Relaxed surfaces of SmRhH3 (Cmcm)

Miller indices refer to the conventional cell with roughly a = 3.9 Å, b = 11.5 Å, c = 4.7 Å. A slab's termination, or an adsorbate's site, needn't be the most stable one. Unless it was free, the lattice is the bulk crystal's, which may come from another functional.

A (101) slab (42 H, 14 Rh and 14 Sm atoms), relaxed in r2SCAN with the first 30 atoms held:
70
Lattice="6.1211 0 0 0 11.5465 0 0 0 25.2113" pbc="T T F"
H 3.068 2.127 10.741
H 0.008 3.646 10.741
H 6.113 7.9 10.728
H 3.053 9.419 10.728
Rh 3.979 0.943 11.484
Sm 0.918 1.493 11.484
Sm 3.979 4.28 11.484
Rh 0.918 4.831 11.484
H 3.979 6.692 11.484
H 0.918 10.628 11.484
H 4.89 2.127 12.228
H 1.829 3.646 12.228
H 1.845 7.9 12.24
H 4.905 9.419 12.24
H 2.755 0.919 12.984
H 5.816 4.854 12.984
Rh 2.755 6.716 12.984
Sm 5.816 7.266 12.984
Sm 2.755 10.054 12.984
Rh 5.816 10.604 12.984
H 0.621 2.127 13.739
H 3.681 3.646 13.739
H 3.666 7.9 13.727
H 0.606 9.419 13.727
Rh 1.532 0.943 14.483
Sm 4.592 1.493 14.483
Sm 1.532 4.28 14.483
Rh 4.592 4.831 14.483
H 1.532 6.692 14.483
H 4.592 10.628 14.483
H 5.662 2.122 7.664
H 2.601 3.651 7.664
H 2.411 5.911 8.015
H 5.472 11.408 8.015
Sm 3.414 1.502 8.554
Sm 0.353 4.272 8.554
Rh 0.344 1.048 8.679
Rh 3.405 4.726 8.679
H 0.121 6.635 8.749
H 3.181 10.685 8.749
H 4.32 7.797 9.14
H 1.26 9.523 9.14
H 1.347 2.244 9.244
H 4.408 3.529 9.244
Sm 2.162 7.311 9.95
Sm 5.222 10.009 9.95
Rh 5.178 6.69 10.044
Rh 2.118 10.629 10.044
H 5.102 0.925 10.156
H 2.041 4.848 10.156
H 2.439 2.14 15.194
H 5.499 3.633 15.194
H 5.52 7.924 15.259
H 2.46 9.395 15.259
Rh 0.309 6.683 15.924
Rh 3.369 10.637 15.924
H 0.21 0.815 16.004
H 3.27 4.958 16.004
Sm 3.363 7.296 15.968
Sm 0.302 10.024 15.968
H 1.196 7.769 16.861
H 4.256 9.551 16.861
Rh 5.138 1.22 17.206
Rh 2.077 4.553 17.206
H 5.324 6.513 17.2
H 2.263 10.806 17.2
Sm 2.07 1.682 17.363
Sm 5.131 4.091 17.363
H 4.235 1.965 18.457
H 1.175 3.808 18.457

A (151) slab (36 H, 12 Rh and 12 Sm atoms), relaxed in r2SCAN:
60
Lattice="6.1211 0 0 -0.0028 9.4617 0 0 0 27.9707" pbc="T T F"
H 2.2 5.86 8.373
H 1.813 3.492 8.456
H 5.841 5.923 8.474
Sm 4.023 4.406 8.846
Rh 1.049 4.858 9.174
H 3.703 2.186 9.547
H 6.038 3.84 9.902
Rh 5.388 6.91 9.878
H 4.382 8.264 10.001
Sm 2.184 7.371 10.183
H 5.491 1.193 10.404
Sm 1.506 2.237 10.548
H 3.939 5.803 10.708
Rh 4.557 2.424 10.967
H 1.33 9.421 11.248
H 0.125 7.34 11.267
Rh 2.811 4.749 11.576
H 3.298 1.148 11.918
Sm 5.843 5.105 12.02
H 1.896 6.088 12.052
Sm 5.242 9.155 12.24
H 3.087 8.169 12.259
H 1.686 3.661 12.401
Rh 2.176 0.044 12.708
H 3.69 4.865 12.986
Rh 0.346 2.334 13.315
H 4.878 7.031 13.253
H 1.036 8.508 13.596
Sm 3.398 2.649 13.799
H 5.534 3.614 13.828
H 0.584 5.847 14.143
Sm 2.72 6.813 14.171
H 5.082 0.954 14.374
H 1.241 2.43 14.718
Rh 5.772 7.128 14.655
H 2.428 4.596 14.985
Rh 3.942 9.418 15.263
H 4.432 5.801 15.57
Sm 0.876 0.307 15.731
H 3.031 1.292 15.712
H 4.222 3.374 15.919
Sm 0.275 4.357 15.95
H 2.82 8.314 16.052
Rh 3.307 4.712 16.395
H 4.788 0.041 16.723
H 5.993 2.122 16.704
Rh 1.562 7.038 17.004
H 2.179 3.658 17.263
Sm 4.612 7.225 17.422
H 0.627 8.269 17.567
Sm 3.934 2.09 17.788
H 1.737 1.197 17.969
Rh 0.73 2.551 18.093
H 0.08 5.622 18.069
H 2.416 7.276 18.424
Rh 5.069 4.604 18.797
Sm 2.095 5.056 19.125
H 0.277 3.539 19.497
H 4.305 5.97 19.515
H 3.918 3.602 19.598

A (150) slab (36 H, 12 Rh and 12 Sm atoms), relaxed in r2SCAN:
60
Lattice="4.7421 0 0 0 11.2675 0 0 0 27.9399" pbc="T T F"
H 2.233 1.379 7.991
Sm 3.508 10.608 8.022
H 0.024 8.535 8.132
H 2.308 8.548 8.113
H 1.122 10.683 8.258
Rh 3.45 1.996 8.985
Rh 1.169 9.21 9.133
H 4.67 2.847 9.767
Sm 3.55 7.219 9.815
H 3.55 0.489 10.002
H 2.301 5.229 10.05
H 1.186 7.756 10.047
H 0.097 5.287 10.067
Sm 1.199 0.961 10.299
Rh 3.554 10.116 10.809
Rh 1.214 5.857 11.148
Sm 3.601 3.928 11.579
H 3.566 8.529 11.74
H 0 10.735 11.795
H 2.371 10.739 11.797
H 2.424 1.922 12.123
H 0.007 1.917 12.16
H 1.221 4.036 12.206
Sm 1.194 8.718 12.286
Rh 3.582 6.794 12.762
Rh 1.224 2.505 13.119
Sm 3.58 0.532 13.701
H 3.588 4.896 13.82
H 0.016 7.37 13.813
H 2.396 7.368 13.799
H 1.217 1.025 14.071
H 0.025 9.821 14.092
H 2.387 9.818 14.078
Sm 1.208 5.389 14.19
Rh 3.595 3.416 14.772
Rh 1.211 10.394 15.129
Sm 3.565 8.471 15.605
H 3.592 1.885 15.685
H 2.378 4.004 15.731
H 0.053 4 15.768
H 0 6.449 16.094
H 2.371 6.453 16.096
H 1.195 8.66 16.151
Sm 1.229 1.993 16.312
Rh 3.585 0.064 16.742
Rh 1.183 7.073 17.081
Sm 3.57 4.96 17.592
H 2.468 0.634 17.824
H 4.672 0.693 17.841
H 3.557 9.433 17.844
H 1.179 5.432 17.889
H 2.299 3.074 18.123
Sm 1.179 9.97 18.076
Rh 3.54 7.978 18.758
Rh 1.079 3.925 18.906
H 3.493 6.506 19.633
H 4.679 8.64 19.778
H 2.395 8.654 19.759
H 4.604 4.543 19.9
Sm 1.137 6.581 19.869

A (131) slab (30 H, 10 Rh and 10 Sm atoms), relaxed in r2SCAN:
50
Lattice="6.1211 0 0 -2.4501 7.3185 0 0 0 27.5261" pbc="T T F"
H -0.449 2.432 8.013
H 3.361 2.57 8.183
H 5.426 0.23 8.702
Sm 1.474 1.245 8.765
Rh 4.592 1.656 9.082
H 1.774 5.211 9.082
Rh 2.7 3.825 9.271
Sm -0.359 4.322 9.441
H -1.155 6.574 9.955
H 3.478 0.781 10.064
H 1.426 2.957 10.333
H 3.762 4.578 10.443
Sm 2.737 6.57 10.907
H 0.577 5.656 11.244
Rh 0.331 2.096 11.44
Rh -0.325 7.051 11.351
H -0.592 3.505 11.569
Sm 3.359 2.594 11.747
H 2.422 4.772 12.491
H 5.212 1.12 12.557
H -1.722 6.044 12.729
H 1.22 2.598 12.773
Sm 0.273 4.793 13.425
H 4.251 3.823 13.636
Rh 4.013 0.268 13.718
Rh 3.332 5.208 13.808
H 3.093 1.653 13.89
Sm 0.95 0.683 14.101
H 0.003 2.877 14.753
H 0.496 6.75 14.797
H 4.922 0.704 15.035
H 2.133 4.356 14.969
Sm 3.986 2.882 15.779
H 1.816 1.971 15.958
Rh 0.893 3.38 16.087
Rh -0.902 5.743 16.175
H -1.803 7.138 16.282
Sm 2.157 6.224 16.619
H 3.582 0.898 17.083
H -0.202 2.519 17.193
H 3.867 4.695 17.462
H -0.071 6.22 17.571
Sm 1.583 1.153 18.085
Rh 4.645 1.651 18.255
H 5.571 0.265 18.444
Rh 2.752 3.82 18.444
Sm -0.251 4.23 18.761
H 1.919 5.246 18.824
H 3.983 2.905 19.343
H 1.673 3.044 19.513

A (113) slab (48 H, 16 Rh and 16 Sm atoms), relaxed in r2SCAN with the first 28 atoms held:
80
Lattice="6.089 0 0 2.3987 11.987 0 0 0 27.0849" pbc="T T F"
H 3.457 1.06 11.58
H 5.73 4.108 11.59
H 1.402 2.31 12.096
H 7.616 11.25 12.085
Rh 5.138 5.8 12.319
H 7.086 8.747 12.287
Sm 3.814 11.954 12.388
Sm 2.213 6.774 12.739
Rh 4.58 0.941 12.808
H 5.031 9.981 12.84
H 2.227 4.431 13.031
H 4.5 7.478 13.042
H 3.988 2.633 13.537
H 6.261 5.68 13.548
H 3.457 0.13 13.739
Sm 6.274 3.337 13.84
Rh 3.908 9.17 13.771
Sm 7.072 10.144 14.191
H 1.402 1.364 14.292
Rh 3.35 4.311 14.26
H 7.086 7.801 14.483
H 3.27 10.848 14.494
H 2.757 6.003 14.989
H 5.031 9.051 15
Rh 0.279 0.553 15.223
H 2.227 3.501 15.191
Sm 5.044 6.708 15.292
Sm 3.443 1.528 15.642
H 6.522 6.938 7.625
H 5.092 1.377 7.738
Sm 1.326 1.749 8.277
Rh 5.325 7.907 8.336
H 2.552 11.002 8.255
H 4.874 11.658 8.273
H 2.452 6.114 8.503
Rh 4.703 2.78 8.644
Sm 2.159 8.441 8.573
H 4.33 9.265 8.799
H 4.145 4.33 9.222
H 3.244 1.986 9.383
Sm 6.222 5.328 9.375
Rh 3.805 10.99 9.374
Sm 4.56 0.091 9.773
H 1.325 3.311 9.945
Rh 3.361 6.157 9.89
H 7.098 9.715 10.119
H 0.707 0.872 10.283
H 4.997 10.966 10.555
H 2.155 5.408 10.753
H 2.727 8.045 10.761
Rh 6.337 2.463 10.937
Sm 5.097 8.562 10.944
Sm 3.394 3.417 11.246
H 6.27 6.566 11.361
Rh 2.106 9.59 11.366
Rh 2.119 7.678 15.718
H 5.772 2.106 15.839
H 6.336 4.758 15.806
H 5.873 11.128 16.007
H 7.686 9.295 16.366
H 1.397 0.47 16.468
Rh 5.155 3.94 16.63
H 7.129 6.806 16.675
Sm 3.863 10.122 16.734
Sm 2.358 4.784 17.16
H 5.118 8.162 17.17
Rh 7.052 11.084 17.202
H 4.498 5.884 17.518
H 4.169 0.847 17.795
Sm 6.336 1.679 18.039
H 6.112 3.983 17.99
Rh 3.919 7.4 18.046
Rh 3.187 2.231 18.234
H 5.96 10.404 18.283
H 8.296 11.089 18.328
Sm 7.099 8.346 18.356
H 3.361 8.863 18.72
H 1.983 3.195 18.94
H 2.711 6.601 18.891
H 5.015 7.242 19.285
